Relaxed structures from a DFT study of F on O's site in amorphous In-Ga-Zn oxide (In:Ga:Zn = 3:2:1)

They can include metastable forms and reference structures, such as a clean host or a free molecule. Learned potentials proposed many of the starting structures, and made any amorphous part.

A periodic cell (FGa24In36O101Zn12, charge +1), relaxed in r2SCAN:
174
Lattice="12.9878 0 0 0 12.9878 0 0 0 12.9878" pbc="T T T"
O 10.223 11.454 0.098
O 0.661 11.785 0.09
In 0.256 4.412 0.169
Ga 10.329 0.304 0.449
O 8.991 9.196 0.412
O 0.626 2.435 0.807
O 12.33 9.462 0.763
In 2.689 11.928 0.846
O 2.98 5.827 0.97
Ga 0.437 8.034 0.967
Ga 4.261 4.458 1.051
O 5.487 0.584 1.164
In 7.422 1.399 1.167
O 10.584 6.788 1.332
O 7.615 3.515 1.39
O 6.593 8.112 1.434
O 5.714 5.509 1.483
O 0.16 6.219 1.514
O 11.591 4.043 1.585
In 8.649 7.527 1.639
In 5.937 10.158 1.612
Ga 12.503 11.197 1.554
O 9.577 1.437 1.803
Zn 9.336 10.53 1.796
O 11.738 12.966 1.88
O 3.966 10.822 2.036
In 2.089 2.402 2.248
O 7.619 11.306 2.169
In 11.847 2.115 2.262
O 4.077 3.154 2.405
Ga 11.526 5.665 2.422
O 1.587 8.339 2.37
O 2.793 0.422 2.62
In 1.984 6.359 2.822
O 10.959 10.627 2.795
O 0.902 10.988 2.827
Ga 7.403 4.468 2.889
In 5.595 7.132 3.042
In 4.843 0.683 3.127
O 1.749 4.312 3.202
O 7.664 6.238 3.197
O 8.933 8.439 3.506
O 6.959 1.231 3.589
O 0.525 1.757 3.575
O 5.354 9.259 3.633
Zn 9.07 1.714 3.665
Zn 10.861 12.343 3.689
O 3.888 6.337 3.936
Ga 0.889 9.339 3.854
Ga 3.855 10.487 3.876
Zn 3.82 4.322 3.996
O 12.36 8.126 3.973
In 1.324 12.725 4.021
F 5.925 4.223 4.11
In 7.43 12.018 4.107
O 8.429 3.547 4.167
O 11.007 5.518 4.196
O 10.916 2.482 4.251
In 10.665 9.182 4.341
O 5.343 11.891 4.262
O 9.234 12.951 4.53
O 2.668 9.146 4.628
Ga 8.293 7.209 4.812
Ga 10.076 4.045 4.915
O 12.382 12.659 4.858
Zn 1.167 4.406 5.04
O 1.233 6.379 5.036
O 2.918 11.714 5.035
O 4.657 1.506 5.076
O 6.435 7.554 5.306
Zn 12.288 6.773 5.361
Ga 6.122 9.395 5.371
O 7.628 10.399 5.437
In 6.618 2.441 5.45
O 0.307 10.143 5.53
In 12.425 1.724 5.574
O 2.965 3.733 5.661
O 10.515 10.743 5.689
In 2.93 7.37 5.787
O 1.531 0.971 5.936
Ga 3.108 1.908 5.918
O 8.168 5.693 5.958
O 9.495 8.012 6.061
Zn 4.624 12.17 6.247
O 12.985 3.643 6.282
Ga 12.099 11.433 6.27
Zn 9.25 0.219 6.48
O 4.901 10.12 6.506
O 8.276 1.909 6.6
In 6.158 5.826 6.635
In 2.034 10.516 6.61
O 10.255 3.838 6.769
O 11.129 0.556 6.891
O 5.764 3.742 6.876
O 4.085 6.123 6.959
In 9.048 9.869 6.974
O 11.522 6.324 7.075
Ga 11.869 4.558 7.404
O 2.543 8.684 7.415
O 5.87 0.057 7.481
In 9.422 6.263 7.536
In 3.686 4.175 7.656
O 0.241 11.682 7.742
O 3.332 1.899 7.77
O 8.802 11.873 7.821
O 3.092 11.923 7.872
In 1.628 0.441 8.035
Ga 8.895 2.944 8.009
Zn 4.362 9.596 8.239
O 0.03 1.766 8.391
O 7.401 9.55 8.382
O 10.679 9.989 8.401
Ga 11.365 0.919 8.653
O 8.568 4.636 8.662
O 6.221 6.244 8.718
In 6.798 11.616 8.683
In 5.235 1.618 8.761
O 2.066 4.195 9.051
O 7.239 2.326 9.211
O 12.126 4.397 9.22
O 9.39 7.514 9.185
Zn 1.823 8.424 9.228
O 10.081 2.083 9.315
Ga 0.575 3.22 9.37
O 0.215 7.408 9.41
Ga 9.768 11.352 9.415
O 4.73 3.656 9.486
In 11.385 8.377 9.52
In 6.744 4.394 9.665
O 3.896 8.445 9.723
O 5.074 10.847 9.677
Ga 12.986 11.355 9.652
O 11.293 12.41 9.714
Ga 8.047 8.598 9.835
O 1.638 10.294 9.816
Ga 5.096 7.081 9.858
In 3.201 11.917 10.164
O 1.172 12.87 10.173
O 8.102 12.345 10.262
O 4.452 0.647 10.427
Zn 12.953 5.896 10.513
O 9.124 9.971 10.692
O 6.534 8.035 10.842
O 12.237 10.045 10.8
In 8.108 1.42 10.906
In 3.16 4.28 10.857
O 0.268 2.766 11.114
In 11.03 3.043 11.123
O 4.009 6.151 11.05
O 10.994 7.608 11.519
In 4.841 9.631 11.452
O 9.026 3.244 11.625
O 6.474 5.014 11.63
O 1.459 5.362 11.712
Zn 1.207 10.009 11.793
O 11.559 4.982 11.876
O 3.171 10.837 12.022
In 0.618 0.878 12.146
O 6.621 2.229 12.214
In 8.162 11.241 12.186
O 11.421 1.277 12.302
In 10.798 9.537 12.31
In 4.638 1.45 12.376
Ga 2.919 6.955 12.438
O 1.476 8.127 12.417
Ga 10.332 6.233 12.521
O 3.819 3.403 12.598
Ga 7.754 4.135 12.632
O 6.247 10.663 12.605
O 8.507 0.307 12.703
In 6.193 6.822 12.714
O 2.687 0.722 12.753
O 4.438 8.051 12.784
O 8.508 5.984 12.933

A periodic cell (FGa24In36O101Zn12, charge +1), relaxed in HSE06:
174
Lattice="12.9878 0 0 0 12.9878 0 0 0 12.9878" pbc="T T T"
In 0.241 4.394 0.132
O 10.168 11.457 0.095
O 0.677 11.805 0.137
O 9.03 9.154 0.436
Ga 10.293 0.301 0.467
O 0.665 2.439 0.804
O 12.342 9.47 0.759
In 2.714 11.941 0.835
O 2.948 5.85 0.946
Ga 4.24 4.49 1.02
Ga 0.434 8.026 0.972
In 7.414 1.436 1.125
O 5.495 0.642 1.187
O 10.563 6.725 1.34
O 7.572 3.549 1.391
O 5.663 5.576 1.404
O 6.616 8.117 1.436
O 0.151 6.205 1.491
O 11.609 3.99 1.562
In 5.949 10.142 1.605
Ga 12.509 11.194 1.582
In 8.656 7.506 1.654
O 9.486 1.395 1.802
Zn 9.322 10.524 1.782
O 11.701 12.961 1.902
O 3.981 10.827 2.019
O 7.607 11.283 2.189
In 11.902 2.083 2.251
In 2.109 2.401 2.254
O 4.058 3.2 2.376
Ga 11.543 5.612 2.394
O 1.563 8.31 2.389
O 2.819 0.423 2.626
In 1.977 6.337 2.811
O 10.942 10.62 2.798
Ga 7.47 4.438 2.941
O 0.884 10.976 2.865
In 5.591 7.118 3.006
In 4.863 0.655 3.146
O 1.735 4.306 3.199
O 7.628 6.223 3.204
O 8.935 8.395 3.517
O 0.557 1.718 3.565
O 5.353 9.245 3.615
O 6.948 1.222 3.681
Zn 9.063 1.689 3.672
Zn 10.876 12.318 3.732
O 3.892 6.331 3.904
Ga 0.893 9.324 3.874
Ga 3.865 10.477 3.855
Zn 3.833 4.325 3.991
O 12.351 8.153 4.007
In 1.345 12.715 4.025
F 5.957 4.15 4.088
In 7.442 12.009 4.108
O 10.959 2.425 4.218
O 8.517 3.546 4.164
O 11.085 5.463 4.174
In 10.641 9.171 4.332
O 5.359 11.868 4.253
O 9.236 12.929 4.545
O 2.687 9.134 4.617
Ga 8.254 7.214 4.833
Ga 10.167 3.996 4.893
O 12.41 12.627 4.89
Zn 1.183 4.407 5.046
O 1.247 6.379 5.031
O 2.933 11.702 5.018
O 4.633 1.451 5.099
Zn 12.297 6.762 5.35
O 6.409 7.564 5.315
Ga 6.114 9.402 5.353
O 7.627 10.392 5.43
In 6.578 2.385 5.506
In 12.445 1.697 5.571
O 0.365 10.11 5.574
O 2.973 3.714 5.654
O 10.551 10.709 5.7
In 2.935 7.364 5.772
O 1.533 0.958 5.944
Ga 3.098 1.9 5.934
O 8.131 5.72 5.986
O 9.468 8.022 6.07
O 12.964 3.631 6.246
Zn 4.648 12.183 6.231
Ga 12.145 11.37 6.272
Zn 9.261 0.242 6.488
O 4.907 10.134 6.499
O 8.258 1.917 6.626
In 6.139 5.83 6.642
In 2.1 10.507 6.597
O 10.261 3.829 6.751
O 11.117 0.642 6.892
O 5.74 3.745 6.858
O 4.069 6.096 6.92
O 11.5 6.304 7.049
In 9.048 9.878 6.97
Ga 11.872 4.549 7.387
O 2.575 8.677 7.404
O 5.859 0.074 7.505
In 9.419 6.276 7.531
In 3.682 4.167 7.653
O 3.326 1.89 7.778
O 0.222 11.694 7.762
O 8.806 11.873 7.81
O 3.074 11.922 7.88
In 1.615 0.429 8.036
Ga 8.914 2.965 8
Zn 4.395 9.605 8.243
O 0.051 1.764 8.408
O 7.408 9.577 8.388
O 10.663 9.988 8.413
O 8.558 4.646 8.646
Ga 11.371 0.947 8.653
O 6.176 6.238 8.717
In 6.806 11.634 8.674
In 5.21 1.622 8.792
O 2.074 4.168 9.053
O 7.211 2.341 9.218
O 12.161 4.416 9.188
O 9.389 7.525 9.179
Zn 1.813 8.448 9.201
O 10.094 2.116 9.325
Ga 0.571 3.219 9.391
O 0.192 7.444 9.411
Ga 9.768 11.365 9.403
O 4.721 3.673 9.478
In 11.37 8.399 9.544
In 6.735 4.403 9.648
O 3.919 8.468 9.729
O 5.08 10.877 9.676
Ga 12.975 11.371 9.662
O 11.28 12.432 9.702
Ga 8.057 8.618 9.83
O 1.625 10.302 9.832
Ga 5.102 7.097 9.883
In 3.192 11.923 10.162
O 8.087 12.371 10.238
O 1.169 12.867 10.191
O 4.432 0.654 10.444
Zn 12.952 5.887 10.465
O 9.116 9.997 10.694
In 3.158 4.322 10.848
O 6.55 8.045 10.833
O 12.218 10.072 10.815
In 8.071 1.442 10.896
O 0.204 2.732 11.112
O 3.991 6.188 11.071
In 10.999 3.014 11.173
In 4.858 9.669 11.438
O 10.979 7.626 11.529
O 9.002 3.236 11.649
O 6.491 5.044 11.598
O 1.413 5.309 11.67
Zn 1.207 10.014 11.797
O 11.521 4.967 11.867
O 3.184 10.856 12.014
In 8.153 11.281 12.147
In 0.622 0.877 12.162
O 6.593 2.238 12.206
In 10.793 9.548 12.327
O 11.419 1.277 12.367
In 4.621 1.477 12.382
O 1.494 8.139 12.438
Ga 10.324 6.238 12.513
Ga 2.969 7.026 12.47
O 3.817 3.427 12.569
Ga 7.742 4.169 12.633
O 6.274 10.659 12.607
O 8.49 0.328 12.664
In 6.225 6.85 12.702
O 2.691 0.729 12.761
O 4.483 8.101 12.776
O 8.498 6 12.924

A periodic cell (FGa24In36O101Zn12, charge -1), relaxed in r2SCAN:
174
Lattice="12.9878 0 0 0 12.9878 0 0 0 12.9878" pbc="T T T"
O 2.449 0.974 0.07
O 10.193 11.467 0.06
O 0.804 11.722 0.073
In 0.176 4.49 0.207
O 9.04 9.144 0.376
Ga 10.348 0.314 0.499
O 12.341 9.478 0.732
O 0.461 2.514 0.797
In 2.939 12.026 0.829
O 4.954 0.034 0.918
O 2.96 5.89 0.914
Ga 4.229 4.501 0.981
Ga 0.468 8.072 0.969
In 7.239 1.384 1.328
O 10.575 6.838 1.311
O 7.638 3.563 1.424
O 5.668 5.559 1.382
O 6.596 8.126 1.428
O 0.144 6.28 1.519
Ga 12.628 11.182 1.523
In 8.627 7.524 1.643
In 5.88 10.186 1.625
O 11.559 4.152 1.663
O 9.885 1.612 1.784
Zn 9.428 10.468 1.755
O 11.853 12.9 1.797
O 3.813 10.496 1.941
In 2.106 2.282 2.055
O 7.683 11.178 2.098
In 11.887 2.197 2.305
O 4.106 3.115 2.269
O 1.585 8.332 2.398
Ga 11.503 5.771 2.462
O 2.878 0.416 2.733
In 1.985 6.336 2.796
O 10.993 10.583 2.804
O 0.899 10.964 2.893
In 4.984 0.679 2.978
Ga 7.429 4.412 2.996
In 5.582 7.076 2.994
O 1.798 4.26 3.07
O 7.632 6.214 3.194
O 8.993 8.338 3.516
O 0.572 1.751 3.551
Zn 9.203 1.763 3.592
Zn 10.997 12.358 3.582
O 5.314 9.139 3.661
Ga 3.833 10.425 3.793
O 5.396 11.745 3.848
Zn 3.865 4.239 3.902
O 3.872 6.285 3.89
Ga 0.881 9.333 3.883
O 12.355 8.145 3.981
In 7.573 11.827 4.047
In 1.375 12.716 4.034
O 8.535 3.491 4.125
F 5.918 4.309 4.148
O 10.992 5.603 4.236
O 10.999 2.56 4.34
O 9.343 12.983 4.284
In 10.648 9.191 4.369
O 2.657 9.109 4.649
Ga 8.283 7.179 4.828
Ga 10.091 4.098 4.936
Zn 1.213 4.288 4.899
O 12.422 12.646 4.87
O 1.243 6.3 5.002
O 3.008 11.675 4.991
O 4.694 1.248 5.134
O 7.72 10.147 5.299
Zn 12.335 6.802 5.354
O 6.427 7.471 5.366
Ga 6.119 9.307 5.356
In 12.45 1.706 5.616
O 3.018 3.61 5.558
O 0.329 10.126 5.594
O 10.489 10.756 5.705
O 7.09 12.972 5.665
In 2.938 7.314 5.75
O 1.536 0.913 5.94
Ga 3.141 1.798 5.902
O 8.208 5.632 5.944
Zn 5.065 12.253 5.912
O 9.475 7.988 6.097
Zn 9.124 0.2 6.332
In 6.497 1.847 6.336
O 0.078 3.673 6.261
Ga 12.091 11.426 6.277
O 5.043 10.279 6.473
In 2.137 10.517 6.547
In 6.166 5.674 6.578
O 11.046 0.55 6.846
O 8.491 2.034 6.8
O 10.357 4.059 6.8
O 4.08 6.027 6.877
O 5.7 3.647 7.02
In 9.008 9.87 6.983
O 11.609 6.468 7.103
Ga 12.038 4.71 7.357
O 2.646 8.68 7.38
In 9.463 6.275 7.523
In 3.588 4.137 7.619
O 5.696 0.282 7.755
O 3.236 1.916 7.78
O 0.17 11.712 7.778
O 3.011 11.873 7.942
O 8.788 11.888 7.861
In 1.586 0.418 8.047
Ga 9.187 3.115 8.047
Zn 4.47 9.725 8.196
O 12.974 1.76 8.317
O 7.355 9.603 8.388
O 10.655 9.989 8.377
Ga 11.32 0.896 8.605
O 8.571 4.681 8.728
O 6.178 6.209 8.669
In 6.822 11.759 8.7
O 1.965 4.221 8.999
In 4.973 1.704 9.085
O 12.145 4.488 9.171
O 9.393 7.542 9.168
Zn 1.87 8.466 9.178
O 10.2 2.18 9.336
Ga 0.493 3.205 9.34
O 7.007 2.306 9.441
O 0.261 7.445 9.385
Ga 9.764 11.343 9.422
O 4.592 3.763 9.531
In 11.412 8.384 9.466
In 6.693 4.386 9.657
O 3.98 8.547 9.659
O 5.115 10.971 9.673
Ga 12.939 11.363 9.665
O 11.245 12.431 9.715
Ga 5.091 7.106 9.803
Ga 8.049 8.636 9.809
O 1.588 10.272 9.876
In 3.125 11.853 10.114
O 1.095 12.861 10.205
O 8.072 12.415 10.352
Zn 12.914 5.914 10.462
O 4.042 0.715 10.585
O 9.094 10.006 10.685
In 3.013 4.379 10.834
O 6.55 8.018 10.793
O 12.16 10.054 10.754
O 3.918 6.239 10.976
In 7.934 1.429 11.088
O 0.202 2.739 11.07
In 10.976 2.989 11.204
In 4.902 9.687 11.402
O 11.047 7.592 11.479
O 6.463 5.002 11.642
O 8.943 3.216 11.681
O 1.343 5.39 11.706
O 11.478 4.946 11.879
Zn 1.271 10.091 11.867
O 3.249 10.898 11.992
In 0.535 0.863 12.154
O 11.379 1.177 12.222
In 8.169 11.29 12.243
In 10.802 9.534 12.275
O 6.438 2.128 12.436
Ga 2.962 7.062 12.434
O 1.504 8.19 12.422
In 4.443 1.485 12.476
O 3.718 3.475 12.54
Ga 10.333 6.267 12.51
O 6.31 10.583 12.608
Ga 7.77 4.223 12.702
In 6.218 6.867 12.678
O 4.484 8.109 12.73
O 8.458 0.36 12.897
O 8.503 6.036 12.901

A periodic cell (FGa24In36O101Zn12, charge -1), relaxed in HSE06:
174
Lattice="12.9878 0 0 0 12.9878 0 0 0 12.9878" pbc="T T T"
O 2.449 0.983 0.058
O 10.136 11.47 0.05
O 0.863 11.695 0.104
In 0.152 4.46 0.17
O 9.067 9.104 0.419
Ga 10.342 0.302 0.514
O 0.478 2.499 0.788
O 12.333 9.479 0.761
In 2.985 12.048 0.788
O 4.948 0.082 0.883
Ga 4.207 4.513 0.939
O 2.951 5.914 0.883
Ga 0.468 8.076 0.997
O 5.641 5.576 1.315
O 10.541 6.77 1.323
In 7.198 1.407 1.351
O 6.613 8.107 1.42
O 7.649 3.572 1.456
O 0.13 6.272 1.5
Ga 12.676 11.168 1.54
O 11.583 4.104 1.634
In 5.925 10.155 1.615
In 8.627 7.499 1.673
O 9.924 1.59 1.802
Zn 9.418 10.468 1.75
O 11.844 12.84 1.804
O 3.857 10.509 1.886
In 2.105 2.25 2.051
O 7.682 11.172 2.124
O 4.076 3.124 2.209
In 11.919 2.156 2.282
Ga 11.514 5.712 2.429
O 1.558 8.296 2.445
O 2.881 0.388 2.724
In 1.971 6.294 2.769
O 10.95 10.556 2.841
In 5.563 7.048 2.941
O 0.898 10.943 2.941
In 4.975 0.649 2.965
O 1.78 4.227 3.041
Ga 7.458 4.388 3.043
O 7.573 6.196 3.221
O 0.58 1.685 3.53
O 8.973 8.286 3.549
Zn 9.245 1.749 3.596
O 5.343 9.125 3.6
Zn 11.021 12.314 3.631
Ga 3.859 10.416 3.725
O 3.875 6.244 3.838
O 5.424 11.729 3.822
Zn 3.863 4.203 3.874
Ga 0.931 9.331 3.95
O 8.592 3.489 4.145
F 5.923 4.18 4.116
O 12.378 8.223 4.11
In 7.584 11.849 4.05
In 1.397 12.68 4.069
O 11.048 5.574 4.207
O 11.049 2.539 4.301
O 9.354 12.969 4.316
In 10.608 9.166 4.374
O 2.755 9.068 4.621
Ga 10.173 4.07 4.907
Zn 1.205 4.252 4.877
O 1.239 6.257 4.947
Ga 8.219 7.179 4.866
O 12.435 12.61 4.929
O 3.078 11.658 4.953
O 4.676 1.249 5.112
Ga 6.096 9.315 5.301
O 7.689 10.176 5.317
Zn 12.354 6.78 5.356
O 6.384 7.491 5.394
O 3.006 3.59 5.537
In 12.451 1.679 5.612
O 7.062 0.002 5.657
In 2.921 7.24 5.714
O 0.57 10.177 5.67
O 10.58 10.682 5.762
O 1.54 0.898 5.929
Ga 3.135 1.791 5.908
Zn 5.085 12.262 5.859
O 8.147 5.651 5.98
O 9.407 7.999 6.129
O 0.048 3.655 6.234
Zn 9.126 0.252 6.346
In 6.458 1.869 6.316
Ga 12.222 11.301 6.278
O 4.964 10.229 6.443
In 2.484 10.386 6.539
In 6.139 5.678 6.609
O 10.34 4.048 6.771
O 4.072 5.979 6.83
O 10.977 0.76 6.851
O 8.411 2.026 6.874
O 5.669 3.646 7.017
In 8.985 9.892 6.98
O 11.567 6.432 7.075
Ga 12.018 4.686 7.341
O 2.478 8.487 7.322
In 9.438 6.277 7.524
In 3.56 4.13 7.604
O 5.666 0.354 7.745
O 3.203 1.921 7.775
O 0.023 11.809 7.859
O 2.973 11.884 7.948
O 8.78 11.89 7.876
In 1.541 0.377 8.022
Ga 9.212 3.118 8.038
O 0.012 1.751 8.347
Zn 5.168 9.713 8.279
O 7.26 9.61 8.383
O 10.57 9.963 8.406
Ga 11.332 0.909 8.608
O 8.557 4.672 8.716
O 6.151 6.208 8.679
In 6.882 12.008 8.757
O 1.951 4.214 8.99
In 4.913 1.751 9.088
O 12.15 4.483 9.144
Zn 1.742 8.514 9.07
O 9.347 7.546 9.164
O 10.22 2.216 9.348
Ga 0.485 3.203 9.352
O 0.163 7.466 9.406
Ga 9.782 11.346 9.438
O 6.928 2.306 9.517
O 4.564 3.808 9.513
In 11.339 8.394 9.511
In 6.681 4.39 9.646
O 4.168 8.672 9.552
O 5.246 11.114 9.722
Ga 12.911 11.385 9.715
O 11.204 12.474 9.75
Ga 5.085 7.131 9.807
Ga 8.033 8.661 9.806
O 1.554 10.263 9.897
In 3.151 11.837 10.065
O 1.097 12.843 10.241
Zn 12.882 5.9 10.436
O 8.112 12.521 10.384
O 4.035 0.721 10.581
O 9.021 10.051 10.679
O 12.065 10.081 10.747
In 2.992 4.444 10.806
O 6.575 8.014 10.798
O 3.813 6.335 10.905
In 7.907 1.493 11.147
O 0.158 2.733 11.073
In 10.949 2.969 11.227
In 4.954 9.722 11.376
O 10.966 7.608 11.502
O 6.452 5.022 11.616
O 8.927 3.24 11.713
O 1.288 5.355 11.682
O 11.431 4.939 11.872
Zn 1.352 10.103 11.884
O 3.297 10.913 11.944
In 0.546 0.874 12.142
In 8.154 11.357 12.226
O 11.388 1.174 12.258
In 10.79 9.537 12.313
Ga 2.996 7.124 12.449
In 4.425 1.528 12.452
O 6.42 2.197 12.49
O 3.715 3.511 12.478
Ga 10.29 6.254 12.51
O 1.523 8.217 12.469
O 6.345 10.579 12.615
Ga 7.708 4.216 12.723
In 6.27 6.884 12.661
O 4.535 8.129 12.684
O 8.431 0.396 12.936
O 8.462 6.035 12.918
